Relaxed surfaces of MgWN2 (P63/mmc)

Miller indices refer to the conventional cell with roughly a = 2.9 Å, c = 10.6 Å. A slab's termination, or an adsorbate's site, needn't be the most stable one. Unless it was free, the lattice is the bulk crystal's, which may come from another functional.

A (10-10) slab (10 Mg, 20 N and 10 W atoms), relaxed in r2SCAN:
40
Lattice="2.9093 0 0 0 10.5656 0 0 0 28.1775" pbc="T T F"
W 1.455 2.641 7.532
N 0 1.343 8.219
N 0 3.94 8.219
Mg 1.455 5.33 9.047
Mg 1.455 10.518 9.047
W 0 2.641 9.945
N 0 6.61 9.886
N 0 9.238 9.886
W 1.455 7.924 10.651
N 1.455 1.359 10.764
N 1.455 3.924 10.764
Mg 0 5.301 11.559
Mg 0 10.548 11.559
W 1.455 2.641 12.446
N 1.455 6.643 12.379
N 1.455 9.206 12.379
W 0 7.924 13.212
N 0 1.345 13.274
N 0 3.938 13.274
Mg 1.455 0 14.089
Mg 1.455 5.283 14.089
N 0 6.628 14.903
N 0 9.221 14.903
W 0 2.641 14.965
W 1.455 7.924 15.731
N 1.455 1.36 15.799
N 1.455 3.923 15.799
Mg 0 0.018 16.618
Mg 0 5.265 16.618
N 1.455 6.642 17.413
N 1.455 9.206 17.413
W 1.455 2.641 17.527
W 0 7.924 18.232
N 0 1.328 18.292
N 0 3.955 18.292
Mg 1.455 0.047 19.13
Mg 1.455 5.235 19.13
N 0 6.626 19.958
N 0 9.222 19.958
W 1.455 7.924 20.645

A (0001) slab (4 Mg, 8 N and 4 W atoms), relaxed in r2SCAN:
16
Lattice="2.9093 0 0 0 5.0391 0 0 0 25.3056" pbc="T T F"
Mg 0 5.001 7.579
N 1.455 0.805 8.731
N 0 3.389 8.804
W 0 1.699 9.969
W 1.455 4.186 10.038
N 1.455 0.857 11.287
N 0 3.342 11.325
Mg 0 0.011 12.643
Mg 1.455 2.509 12.662
N 0 1.663 14.018
N 1.455 4.217 13.98
W 1.455 0.821 15.337
W 0 3.373 15.267
N 1.455 4.169 16.502
N 0 1.714 16.575
Mg 1.455 2.557 17.727

A (10-13) slab (20 Mg, 40 N and 20 W atoms), relaxed in r2SCAN:
80
Lattice="5.8186 0 0 1.4547 12.9909 0 0 0 24.9858" pbc="T T F"
Mg 5.819 4.411 7.462
N 2.91 1.854 7.913
N 5.819 2.127 7.972
N 2.909 8.503 8.182
N 5.818 8.512 8.236
Mg 1.457 10.178 8.289
Mg 4.361 10.155 8.295
W 1.441 7.027 8.356
W 4.378 7.025 8.356
N 2.886 11.794 8.411
N 5.841 11.795 8.409
W 2.908 0.249 8.691
W 5.819 0.399 8.673
N 1.445 4.971 8.831
N 4.374 4.97 8.832
Mg 1.521 2.872 9.247
Mg 4.299 2.872 9.248
N 1.445 0.768 10.094
N 4.374 0.768 10.093
W 2.91 5.469 10.245
W 5.818 5.484 10.283
N 1.456 7.044 10.349
N 4.362 7.044 10.348
Mg 2.909 8.651 10.425
Mg 5.819 8.657 10.437
N 1.456 10.183 10.529
N 4.363 10.183 10.525
W 2.902 11.704 10.637
W 5.826 11.703 10.636
N 2.91 3.445 10.844
N 5.818 3.464 10.863
Mg 2.909 1.401 11.488
Mg 5.819 1.419 11.483
N 1.454 12.264 12.066
N 4.364 12.265 12.062
W 1.454 4.013 12.305
W 4.365 4.011 12.31
N 2.909 5.547 12.384
N 5.819 5.55 12.407
Mg 1.455 7.127 12.493
Mg 4.364 7.127 12.493
N 2.909 8.704 12.579
N 5.819 8.707 12.602
W 1.455 10.241 12.68
W 4.363 10.243 12.676
N 1.455 1.99 12.919
N 4.364 1.99 12.924
Mg 2.909 12.836 13.502
Mg 5.819 12.853 13.498
N 2.91 10.79 14.123
N 5.818 10.809 14.142
W 2.902 2.551 14.35
W 5.826 2.55 14.348
N 1.453 4.072 14.457
N 4.365 4.071 14.461
Mg 2.909 5.598 14.549
Mg 5.819 5.603 14.56
N 1.453 7.21 14.637
N 4.366 7.211 14.637
W 2.91 8.77 14.703
W 5.818 8.785 14.741
N 2.9 0.496 14.892
N 5.828 0.495 14.892
Mg 1.389 11.382 15.739
Mg 4.429 11.383 15.738
N 1.465 9.283 16.154
N 4.354 9.284 16.154
W 1.454 0.864 16.312
W 4.365 1.014 16.295
N 2.887 2.459 16.577
N 5.842 2.46 16.575
W 1.469 7.227 16.629
W 4.35 7.229 16.63
Mg 1.453 4.077 16.697
Mg 4.367 4.099 16.69
N 2.91 5.742 16.75
N 5.819 5.751 16.803
N 2.909 12.127 17.014
N 5.818 12.4 17.073
Mg 2.909 9.844 17.524

A (11-28) slab (22 Mg, 44 N and 22 W atoms), relaxed in r2SCAN:
88
Lattice="5.0391 0 0 0 15.718 0 0 0 24.5516" pbc="T T F"
N 1.604 6.205 7.284
N 3.435 14.064 7.284
Mg 2.659 0.535 7.352
N 1.817 2.491 7.398
Mg 2.38 8.394 7.352
N 3.222 10.35 7.398
W 0.965 4.471 7.628
W 4.074 12.33 7.628
N 4.267 5.052 8.321
N 0.772 12.911 8.321
N 4.258 1.256 8.371
Mg 0.026 7.135 8.358
N 0.781 9.115 8.371
Mg 5.013 14.994 8.358
W 3.439 3.191 8.465
W 1.6 11.05 8.465
N 1.686 0.154 9.276
W 0.871 2.111 9.313
Mg 2.588 6.069 9.278
N 3.353 8.013 9.276
W 4.168 9.97 9.313
Mg 2.451 13.928 9.278
N 1.741 4.103 9.399
N 3.298 11.962 9.399
W 3.379 1.011 10.31
N 4.233 2.957 10.349
N 0.84 6.925 10.332
W 1.661 8.87 10.31
N 0.806 10.816 10.349
N 4.2 14.784 10.332
Mg 0.02 4.961 10.374
Mg 5.019 12.82 10.374
N 1.688 1.884 11.262
Mg 2.536 3.878 11.331
N 3.363 5.854 11.316
W 4.194 7.799 11.282
N 3.351 9.743 11.262
Mg 2.503 11.737 11.331
N 1.676 13.713 11.316
W 0.845 15.658 11.282
N 4.204 0.807 12.246
N 0.835 8.666 12.246
Mg 0 2.794 12.276
N 0.835 4.782 12.305
W 1.681 6.724 12.276
Mg 0 10.653 12.276
N 4.204 12.641 12.305
W 3.359 14.583 12.276
Mg 2.503 1.71 13.22
N 3.363 7.593 13.236
Mg 2.536 9.57 13.22
N 1.676 15.452 13.236
N 3.351 3.704 13.29
W 4.194 5.649 13.27
N 1.688 11.563 13.29
W 0.845 13.508 13.27
Mg 5.019 0.628 14.177
N 0.806 2.632 14.203
W 1.661 4.578 14.241
N 0.84 6.523 14.219
Mg 0.02 8.487 14.177
N 4.233 10.491 14.203
W 3.379 12.437 14.241
N 4.2 14.382 14.219
N 3.298 1.486 15.152
W 4.168 3.478 15.238
N 1.741 9.345 15.152
W 0.871 11.337 15.238
N 3.353 5.434 15.275
Mg 2.588 7.378 15.273
N 1.686 13.293 15.275
Mg 2.451 15.237 15.273
W 1.6 2.398 16.087
W 3.439 10.257 16.087
N 0.772 0.536 16.231
N 0.781 4.332 16.18
Mg 0.026 6.313 16.194
N 4.267 8.395 16.231
N 4.258 12.191 16.18
Mg 5.013 14.172 16.194
W 4.074 1.117 16.923
W 0.965 8.976 16.923
N 3.222 3.097 17.154
Mg 2.38 5.053 17.2
N 1.817 10.956 17.154
Mg 2.659 12.912 17.2
N 1.604 7.243 17.268
N 3.435 15.102 17.268

A (10-14) slab (12 Mg, 24 N and 12 W atoms), relaxed in r2SCAN:
48
Lattice="2.9093 0 0 0 14.6014 0 0 0 25.0711" pbc="T T F"
W 0 4.588 7.557
N 1.455 6.088 7.564
N 0 2.533 7.722
Mg 0 7.772 7.867
Mg 0 0.409 8.021
N 1.455 9.394 8.216
N 0 12.707 8.24
W 0 10.892 8.698
W 1.455 2.834 9.206
N 1.455 0.726 9.489
N 0 4.379 9.527
Mg 1.455 5.973 9.782
Mg 1.455 13.203 9.75
N 0 7.486 10.072
N 1.455 11.094 10.173
W 1.455 8.988 10.39
W 0 1.081 11.025
N 1.455 2.592 11.322
N 0 13.6 11.349
Mg 0 4.165 11.629
Mg 0 11.489 11.665
N 1.455 5.73 11.934
N 0 9.33 11.894
W 0 7.245 12.214
W 1.455 13.952 12.857
N 0 0.865 13.137
N 1.455 11.867 13.177
Mg 1.455 2.43 13.442
Mg 1.455 9.708 13.406
N 0 4.003 13.749
N 1.455 7.597 13.722
W 1.455 5.515 14.046
W 0 12.209 14.681
N 0 10.103 14.899
N 1.455 13.711 15
Mg 0 0.622 15.289
Mg 0 7.994 15.321
N 1.455 2.217 15.544
N 0 5.87 15.582
W 0 3.761 15.865
W 1.455 10.305 16.373
N 1.455 8.49 16.831
N 0 11.803 16.855
Mg 1.455 6.186 17.05
Mg 1.455 13.425 17.205
N 1.455 4.062 17.349
N 0 0.508 17.507
W 1.455 2.007 17.514

A (20-21) slab (18 Mg, 36 N and 18 W atoms), relaxed in r2SCAN with the first 29 atoms held:
72
Lattice="2.9093 0 0 1.4547 21.2809 0 0 0 27.4576" pbc="T T F"
N 2.909 16.673 11.594
N 1.455 11.328 11.803
Mg 2.909 4.649 11.852
N 2.909 19.251 11.902
N 1.455 13.906 12.11
W 1.455 1.927 12.374
Mg 2.909 9.895 12.478
W 1.455 17.863 12.582
N 1.455 5.883 12.845
N 2.909 0.538 13.054
Mg 2.909 15.14 13.103
N 1.455 8.461 13.153
N 2.909 3.116 13.361
W 1.455 12.418 13.625
Mg 2.909 20.386 13.729
W 2.909 7.073 13.833
N 1.455 16.375 14.096
N 2.909 11.03 14.305
Mg 1.455 4.351 14.354
N 1.455 18.953 14.404
N 2.909 13.608 14.612
W 2.909 1.628 14.875
Mg 1.455 9.596 14.98
W 2.909 17.564 15.084
N 2.909 5.585 15.347
N 1.455 0.24 15.556
Mg 1.455 14.842 15.605
N 2.909 8.163 15.655
N 1.455 2.818 15.863
W 1.455 2.543 7.512
N 2.909 1.179 8.03
N 2.909 3.744 8.351
Mg 2.909 20.932 8.684
W 1.455 12.932 8.756
N 1.455 17.149 9.208
N 2.909 11.571 9.288
Mg 1.455 5.017 9.365
N 1.455 19.639 9.397
N 2.909 14.119 9.58
W 2.909 2.236 9.902
Mg 1.455 10.109 9.974
W 2.909 18.174 9.983
N 2.909 6.164 10.367
Mg 1.455 15.49 10.417
N 1.455 0.875 10.559
N 2.909 8.761 10.679
N 1.455 3.404 10.871
W 2.909 12.699 11.152
Mg 1.455 20.666 11.201
W 1.455 7.373 11.29
W 2.909 12.112 16.177
Mg 1.455 20.102 16.237
W 1.455 6.795 16.318
N 2.909 16.096 16.595
Mg 2.909 4.044 16.836
N 1.455 10.722 16.789
N 2.909 18.644 16.897
N 1.455 13.327 17.095
W 1.455 1.328 17.423
Mg 2.909 9.342 17.499
W 1.455 17.273 17.558
N 1.455 5.289 17.803
N 1.455 21.219 18.041
Mg 2.909 14.49 18.097
N 1.455 7.861 18.194
N 2.909 2.55 18.349
W 2.909 6.485 18.732
Mg 2.909 19.844 18.74
N 1.455 15.778 19.111
Mg 1.455 3.73 19.283
N 1.455 18.362 19.421
W 2.909 16.987 19.947

A (10-15) slab (28 Mg, 56 N and 28 W atoms), relaxed in r2SCAN:
112
Lattice="2.9093 0 0 0 32.8836 0 0 0 26.0735" pbc="T T F"
Mg 0 0.552 7.269
N 1.455 1.918 7.826
N 0 18.539 7.817
N 0 9.408 8.194
W 0 11.458 8.218
N 1.455 25.8 8.166
W 1.455 27.843 8.182
N 0 5.119 8.282
Mg 0 7.304 8.292
N 1.455 21.498 8.256
Mg 1.455 23.675 8.273
N 1.455 12.942 8.365
N 0 29.335 8.361
W 0 3.281 8.531
W 1.455 19.632 8.471
Mg 1.455 30.893 8.748
Mg 0 14.556 8.819
N 0 32.54 9.327
N 1.455 16.057 9.382
W 1.455 9.572 9.705
W 0 25.97 9.674
N 1.455 7.464 9.797
Mg 0 21.762 9.837
N 0 23.866 9.768
W 1.455 1.107 9.904
Mg 1.455 5.378 9.866
W 0 17.517 9.868
N 1.455 3.242 10.016
N 0 19.667 10.012
N 1.455 27.475 10.129
N 0 11.074 10.16
Mg 0 29.033 10.535
Mg 1.455 12.635 10.57
N 0 14.102 11.009
N 1.455 30.539 10.971
W 1.455 24.066 11.324
N 0 1.239 11.447
W 0 7.66 11.355
N 1.455 17.676 11.423
N 1.455 21.971 11.443
W 0 32.012 11.43
Mg 0 3.429 11.539
N 0 5.554 11.473
W 1.455 15.581 11.457
Mg 1.455 19.839 11.519
N 1.455 9.13 11.792
N 0 25.541 11.756
Mg 0 10.661 12.232
Mg 1.455 27.058 12.197
N 0 28.592 12.638
N 1.455 12.172 12.673
Mg 1.455 1.464 13.037
W 1.455 5.742 13.003
N 0 15.765 12.995
Mg 0 17.906 13.037
W 0 22.159 12.97
N 1.455 32.188 12.97
N 1.455 3.625 13.104
W 0 13.654 13.104
N 0 20.047 13.078
W 1.455 30.071 13.07
N 0 7.22 13.435
N 1.455 23.64 13.401
Mg 0 25.152 13.841
Mg 1.455 8.754 13.876
N 0 10.271 14.317
N 1.455 26.682 14.282
Mg 0 32.383 14.534
N 0 1.69 14.626
W 0 3.801 14.643
N 1.455 13.841 14.631
Mg 1.455 15.973 14.555
W 1.455 20.232 14.616
N 0 30.258 14.601
W 1.455 11.746 14.75
N 1.455 18.137 14.65
W 0 28.152 14.718
N 1.455 5.274 15.102
N 0 21.71 15.064
Mg 0 6.78 15.538
Mg 1.455 23.177 15.503
N 1.455 8.337 15.944
N 0 24.738 15.913
N 0 16.145 16.061
N 1.455 32.57 16.058
W 1.455 1.821 16.169
Mg 0 14.05 16.237
W 0 18.295 16.205
Mg 1.455 30.434 16.208
N 0 11.947 16.306
N 1.455 28.348 16.277
W 0 9.842 16.399
W 1.455 26.24 16.368
N 0 3.273 16.747
N 1.455 19.755 16.691
Mg 1.455 4.919 17.326
Mg 0 21.256 17.255
W 0 32.531 17.542
W 1.455 16.18 17.603
N 0 6.477 17.712
N 1.455 22.87 17.709
Mg 1.455 12.137 17.8
N 1.455 14.314 17.818
Mg 0 28.508 17.782
N 0 30.693 17.792
W 1.455 7.97 17.891
N 1.455 10.012 17.908
W 0 24.354 17.856
N 0 26.404 17.879
N 1.455 1.011 18.248
N 0 17.274 18.257
Mg 0 2.376 18.805

A (10-16) slab (32 Mg, 64 N and 32 W atoms), relaxed in r2SCAN:
128
Lattice="5.8186 0 0 0 18.4435 0 0 0 26.2868" pbc="T T F"
Mg 5.792 0.622 7.388
Mg 1.459 9.445 7.414
N 1.455 11.462 7.538
N 4.365 11.525 7.58
W 1.452 13.443 7.794
W 4.367 13.453 7.8
N 1.435 1.85 7.991
N 4.39 1.917 8.014
N 0.011 14.909 8.097
N 2.899 14.906 8.086
N 2.915 4.912 8.702
N 5.816 4.987 8.731
Mg 1.471 16.397 8.69
Mg 4.346 16.391 8.695
W 0.036 3.141 8.831
W 2.869 3.05 8.76
Mg 0.025 7.11 8.825
Mg 2.883 7.079 8.806
N 0.032 9.276 8.963
N 2.88 9.274 8.964
W 2.926 11.391 9.042
W 5.804 11.391 9.043
N 5.813 17.914 9.269
N 2.912 17.878 9.38
N 1.455 12.842 9.678
N 4.365 12.868 9.691
W 1.466 0.845 9.988
W 4.351 0.86 9.987
N 1.467 2.964 10.297
N 4.357 2.973 10.276
Mg 1.466 5.115 10.302
Mg 4.354 5.106 10.283
Mg 0.003 14.344 10.253
Mg 2.907 14.341 10.254
N 1.459 7.226 10.406
N 4.36 7.218 10.376
W 1.456 9.34 10.51
W 4.364 9.331 10.464
N 1.455 15.784 10.806
N 4.364 15.784 10.807
N 2.917 10.761 11.084
N 5.812 10.76 11.084
W 2.91 17.214 11.388
W 5.817 17.212 11.37
N 2.911 0.865 11.549
N 5.816 0.866 11.534
Mg 1.455 12.221 11.696
Mg 4.365 12.224 11.698
Mg 2.916 3.034 11.802
Mg 5.814 3.032 11.801
N 0 5.168 11.9
N 2.91 5.169 11.898
W 2.912 7.28 11.956
W 5.817 7.277 11.955
N 0.003 13.702 12.295
N 2.907 13.703 12.296
N 1.455 8.707 12.534
N 4.365 8.71 12.511
W 1.454 15.141 12.851
W 4.365 15.14 12.851
N 1.448 17.262 12.922
N 4.371 17.26 12.924
Mg 1.454 0.963 13.141
Mg 4.364 0.959 13.145
Mg 0.001 10.182 13.143
Mg 2.91 10.183 13.144
N 1.462 3.105 13.363
N 4.357 3.104 13.364
W 1.455 5.226 13.436
W 4.364 5.225 13.435
N 1.455 11.655 13.775
N 4.364 11.659 13.753
N 2.912 6.664 13.991
N 5.817 6.663 13.991
W 0.003 13.086 14.331
W 2.908 13.089 14.332
N 0.001 15.197 14.389
N 2.909 15.198 14.387
Mg 0.007 17.331 14.485
Mg 2.905 17.334 14.485
Mg 1.456 8.142 14.589
Mg 4.364 8.145 14.59
N 0.002 1.057 14.738
N 2.906 1.057 14.753
W 0.001 3.152 14.899
W 2.908 3.154 14.917
N 0.008 9.604 15.203
N 2.903 9.605 15.203
N 1.454 4.582 15.48
N 4.364 4.582 15.48
W 1.455 11.035 15.823
W 4.366 11.026 15.777
N 1.451 13.147 15.911
N 4.368 13.14 15.881
Mg 2.913 6.022 16.033
Mg 5.816 6.025 16.033
Mg 1.444 15.26 16.004
Mg 4.376 15.251 15.985
N 1.447 17.393 16.011
N 4.376 17.402 15.99
W 1.441 1.062 16.299
W 4.376 1.077 16.298
N 1.456 7.498 16.596
N 4.364 7.524 16.609
N 0.003 2.488 16.907
N 2.904 2.452 17.018
W 0.016 8.975 17.245
W 2.895 8.975 17.244
N 2.941 11.09 17.324
N 5.789 11.092 17.323
Mg 2.935 13.256 17.462
Mg 5.793 13.287 17.481
W 2.946 17.225 17.456
W 5.779 17.316 17.527
Mg 1.437 3.975 17.592
Mg 4.38 3.969 17.597
N 2.907 15.379 17.555
N 0.006 15.454 17.585
N 2.921 5.457 18.189
N 5.809 5.46 18.201
N 1.481 0.005 18.273
N 4.345 0.072 18.296
W 1.458 6.913 18.487
W 4.361 6.923 18.493
N 1.456 8.841 18.707
N 4.365 8.904 18.748
Mg 2.883 1.3 18.899
Mg 4.368 10.921 18.873

A (10-17) slab (32 Mg, 64 N and 32 W atoms), relaxed in r2SCAN:
128
Lattice="5.8186 0 0 1.4547 20.5593 0 0 0 25.0985" pbc="T T F"
Mg 5.818 2.868 7.455
N 1.455 16.099 7.573
N 4.364 16.11 7.568
N 2.909 4.917 7.742
N 5.818 4.864 7.695
Mg 1.454 12.293 7.854
Mg 4.364 12.292 7.855
W 2.909 6.825 8.063
W 5.819 6.819 8.059
W 2.908 17.085 8.387
W 5.82 17.085 8.387
N 1.444 8.252 8.456
N 4.374 8.252 8.454
N 2.914 18.942 8.492
N 5.814 18.942 8.492
Mg 1.434 0.469 8.742
Mg 4.384 0.469 8.742
N 2.909 13.497 8.664
N 5.818 13.497 8.664
N 1.422 2.603 9
N 4.396 2.604 9.001
Mg 2.909 9.708 9.074
Mg 5.819 9.711 9.07
W 1.47 4.709 9.194
W 4.348 4.71 9.195
W 1.454 14.812 9.418
W 4.364 14.812 9.418
N 1.455 11.197 9.837
N 4.363 11.196 9.836
N 2.908 6.146 9.922
N 5.82 6.123 9.908
N 1.455 16.882 9.922
N 4.364 16.881 9.92
Mg 1.455 18.968 10.091
Mg 4.364 18.969 10.087
N 2.909 0.488 10.311
N 5.819 0.493 10.335
W 2.909 2.583 10.505
W 5.818 2.589 10.551
Mg 1.453 7.594 10.566
Mg 4.366 7.596 10.562
W 2.909 12.58 10.578
W 5.818 12.58 10.578
N 2.91 14.669 10.963
N 5.818 14.669 10.963
N 1.463 3.977 11.193
N 4.356 3.978 11.195
N 2.908 9 11.197
N 5.82 8.999 11.198
Mg 2.91 16.813 11.431
Mg 5.818 16.813 11.431
N 2.91 18.921 11.709
N 5.818 18.921 11.709
W 1.455 10.391 11.847
W 4.364 10.391 11.848
W 1.456 0.451 11.887
W 4.362 0.451 11.886
Mg 2.907 5.409 11.896
Mg 5.821 5.407 11.892
N 1.454 12.49 12.111
N 4.364 12.489 12.111
N 2.91 1.849 12.515
N 5.818 1.843 12.538
Mg 1.455 14.629 12.549
Mg 4.364 14.629 12.549
N 1.454 6.849 12.583
N 4.365 6.855 12.56
N 1.455 16.768 12.988
N 4.364 16.768 12.988
Mg 1.457 3.29 13.202
Mg 4.362 3.292 13.207
W 2.908 8.247 13.211
W 5.82 8.247 13.212
W 1.455 18.867 13.251
W 4.364 18.866 13.251
N 2.909 10.336 13.39
N 5.819 10.336 13.39
Mg 2.909 12.445 13.668
Mg 5.819 12.445 13.668
N 2.901 4.721 13.905
N 5.827 4.72 13.903
N 2.91 20.257 13.901
N 5.818 20.259 13.9
N 2.909 14.588 14.135
N 5.819 14.588 14.135
Mg 2.911 1.104 14.533
Mg 5.817 1.102 14.537
W 4.364 6.109 14.547
W 2.909 16.678 14.521
W 5.819 16.678 14.521
W 1.455 6.115 14.594
N 1.455 8.21 14.788
N 4.364 8.205 14.764
Mg 1.455 10.288 15.012
Mg 4.364 10.289 15.008
N 1.456 2.552 15.176
N 4.363 2.575 15.191
N 1.454 12.377 15.178
N 4.364 12.375 15.177
N 1.455 18.061 15.262
N 4.364 18.061 15.262
W 1.455 14.445 15.681
W 4.364 14.445 15.681
W 2.894 3.989 15.904
W 5.834 3.988 15.903
Mg 2.91 19.549 16.025
Mg 5.819 19.546 16.028
N 2.942 6.095 16.098
N 5.786 6.094 16.098
Mg 2.93 8.229 16.356
Mg 5.799 8.229 16.356
N 2.909 15.761 16.434
N 5.819 15.76 16.434
N 2.92 0.446 16.643
N 5.808 0.446 16.645
N 2.905 10.316 16.606
N 5.823 10.316 16.606
W 2.91 12.173 16.711
W 5.817 12.173 16.711
W 1.455 1.873 17.035
W 4.364 1.879 17.039
Mg 1.454 16.966 17.243
Mg 4.365 16.965 17.244
N 1.455 3.781 17.356
N 4.364 3.834 17.403
N 1.455 13.147 17.53
N 4.364 13.159 17.525
Mg 4.365 5.831 17.644

A (10-15) slab (14 Mg, 28 N and 14 W atoms), relaxed in r2SCAN with the first 22 atoms held:
56
Lattice="2.9093 0 0 1.4547 16.4418 0 0 0 25.5839" pbc="T T F"
N 2.909 14.088 11.098
W 2.909 7.666 11.283
Mg 2.909 3.395 11.418
N 2.909 5.545 11.368
N 2.909 1.245 11.468
W 1.455 15.565 11.553
N 1.455 9.144 11.738
Mg 2.909 10.65 12.227
N 1.455 12.157 12.717
W 1.455 5.736 12.902
Mg 1.455 1.464 13.037
N 1.455 3.614 12.987
N 2.909 15.756 13.087
W 2.909 13.635 13.172
N 2.909 7.213 13.357
Mg 1.455 8.72 13.846
N 2.909 10.227 14.336
W 2.909 3.805 14.521
N 2.909 1.684 14.606
N 1.455 13.825 14.706
Mg 1.455 15.976 14.656
W 1.455 11.704 14.791
Mg 2.91 0.477 7.282
N 1.455 1.842 7.807
N 2.909 5.071 8.209
Mg 2.909 7.309 8.231
N 2.909 9.43 8.158
W 2.909 11.469 8.21
N 1.455 12.947 8.43
W 2.909 3.231 8.471
Mg 2.909 14.476 8.844
N 1.455 16.06 9.402
N 1.455 7.472 9.724
W 1.455 9.581 9.668
Mg 1.455 5.366 9.785
W 1.455 1.072 9.926
N 1.455 3.213 9.944
N 2.909 11.074 10.155
Mg 1.455 12.614 10.608
N 1.455 5.276 14.986
Mg 2.909 6.735 15.469
N 1.455 8.285 15.921
N 2.909 16.149 16.103
W 1.455 1.872 16.168
N 2.909 11.898 16.349
Mg 2.909 14.032 16.307
W 2.909 9.782 16.408
N 2.909 3.334 16.617
Mg 1.455 4.81 17.2
W 1.455 16.208 17.636
N 2.909 6.399 17.673
Mg 1.455 12.078 17.838
W 1.455 7.88 17.86
N 1.454 9.931 17.915
N 1.455 14.336 17.862
N 1.455 0.875 18.266

A (10-16) slab (16 Mg, 32 N and 16 W atoms), relaxed in r2SCAN:
64
Lattice="2.9093 0 0 0 18.4435 0 0 0 26.4903" pbc="T T F"
N 0 0.022 7.454
Mg 0 14.678 8.045
N 1.455 2.929 8.122
W 1.455 1.061 8.191
Mg 1.455 5.068 8.318
N 1.455 7.167 8.38
W 1.455 9.197 8.558
N 1.455 15.946 8.767
N 0 10.66 8.854
Mg 1.455 12.182 9.374
W 0 17.311 9.413
N 0 0.971 9.736
Mg 0 3.048 9.737
N 0 5.12 9.832
W 0 7.218 9.9
N 0 13.749 10.092
N 1.455 8.678 10.469
W 1.455 15.176 10.749
Mg 0 10.193 11
N 1.455 17.286 10.972
Mg 1.455 0.985 11.254
N 1.455 3.099 11.353
W 1.455 5.195 11.399
N 1.455 11.645 11.551
N 0 6.626 11.944
W 0 13.08 12.128
N 0 15.189 12.303
Mg 1.455 8.099 12.499
Mg 0 17.342 12.57
N 0 1.043 12.82
W 0 3.158 12.889
N 0 9.573 13.053
N 1.455 4.597 13.437
W 1.455 11.012 13.601
N 1.455 13.127 13.67
Mg 1.455 15.272 13.92
Mg 0 6.072 13.991
N 1.455 17.425 14.187
W 1.455 1.091 14.362
N 1.455 7.545 14.546
N 0 2.525 14.939
W 0 8.976 15.092
N 0 11.071 15.138
Mg 0 13.185 15.236
Mg 1.455 3.978 15.49
N 0 15.328 15.518
W 0 17.438 15.742
N 0 5.493 16.021
N 1.455 0.421 16.398
W 1.455 6.952 16.59
N 1.455 9.051 16.659
Mg 1.455 11.122 16.754
N 1.455 13.2 16.754
Mg 0 1.988 17.116
W 1.455 15.303 17.077
N 1.455 3.51 17.636
N 0 16.668 17.723
W 0 4.973 17.933
N 0 7.004 18.11
Mg 0 9.103 18.172
W 0 13.109 18.299
N 0 11.241 18.368
Mg 1.455 17.936 18.445
N 1.455 14.148 19.036

A (30-32) slab (26 Mg, 52 N and 26 W atoms), relaxed in r2SCAN with the first 42 atoms held:
104
Lattice="2.9093 0 0 0 32.0948 0 0 0 27.1814" pbc="T T F"
W 1.455 7.167 11.517
W 0 12.516 11.517
N 0 24.496 11.721
N 1.455 29.845 11.721
Mg 0 4.426 11.932
Mg 1.455 20.474 11.932
N 1.455 11.102 12.143
N 0 16.451 12.143
W 1.455 1.686 12.347
W 0 28.431 12.347
N 1.455 13.666 12.55
N 0 19.015 12.55
Mg 0 9.643 12.761
Mg 1.455 25.691 12.761
N 0 0.272 12.972
N 1.455 5.621 12.972
W 1.455 17.601 13.176
W 0 22.95 13.176
N 0 2.836 13.38
N 1.455 8.185 13.38
Mg 0 14.861 13.591
Mg 1.455 30.908 13.591
N 1.455 21.536 13.802
N 0 26.886 13.802
W 0 6.771 14.005
W 1.455 12.12 14.005
N 1.455 24.1 14.209
N 0 29.45 14.209
Mg 1.455 4.031 14.42
Mg 0 20.078 14.42
N 0 10.706 14.631
N 1.455 16.055 14.631
W 0 1.29 14.835
W 1.455 28.036 14.835
N 0 13.27 15.039
N 1.455 18.619 15.039
Mg 1.455 9.248 15.25
Mg 0 25.295 15.25
N 0 5.225 15.46
N 1.455 31.971 15.46
W 0 17.206 15.664
W 1.455 22.555 15.664
W 1.455 2.467 7.514
Mg 1.455 26.51 7.861
N 0 1.071 7.98
W 0 23.737 8.305
N 0 3.64 8.4
Mg 1.455 31.656 8.603
Mg 0 15.692 8.688
N 1.455 22.339 8.788
N 0 27.654 8.839
W 1.455 12.903 9.122
N 0 30.254 9.246
N 1.455 24.896 9.282
Mg 0 20.838 9.424
Mg 1.455 4.89 9.471
N 0 11.51 9.61
N 1.455 16.827 9.669
W 1.455 28.842 9.809
W 0 2.079 9.888
N 0 14.072 10.09
N 1.455 19.423 10.081
Mg 1.455 9.988 10.269
Mg 0 26.105 10.295
N 1.455 0.681 10.492
N 0 5.995 10.529
W 0 18.013 10.641
W 1.455 23.333 10.703
N 1.455 3.212 10.898
N 0 8.582 10.936
Mg 1.455 15.271 11.12
Mg 0 31.293 11.096
N 0 21.946 11.316
N 1.455 27.308 11.312
N 1.455 2.41 15.874
N 0 7.752 15.854
Mg 0 30.524 16.104
N 0 21.143 16.24
Mg 1.455 14.401 16.264
N 1.455 26.497 16.275
W 1.455 6.377 16.464
W 0 11.71 16.585
N 0 23.721 16.65
N 1.455 29.01 16.69
Mg 1.455 19.77 16.905
Mg 0 3.556 17.089
N 1.455 10.226 17.098
N 0 15.734 17.171
W 0 27.622 17.291
W 1.455 0.862 17.425
N 1.455 12.699 17.406
N 0 18.274 17.552
Mg 1.455 24.816 17.708
Mg 0 8.923 17.767
N 1.455 4.883 17.976
W 1.455 16.894 18.038
N 0 31.47 17.951
N 0 1.855 18.239
N 1.455 7.405 18.378
Mg 1.455 30.15 18.612
W 0 6.033 18.847
N 0 26.048 18.775
N 0 28.598 19.206
W 1.455 27.213 19.664
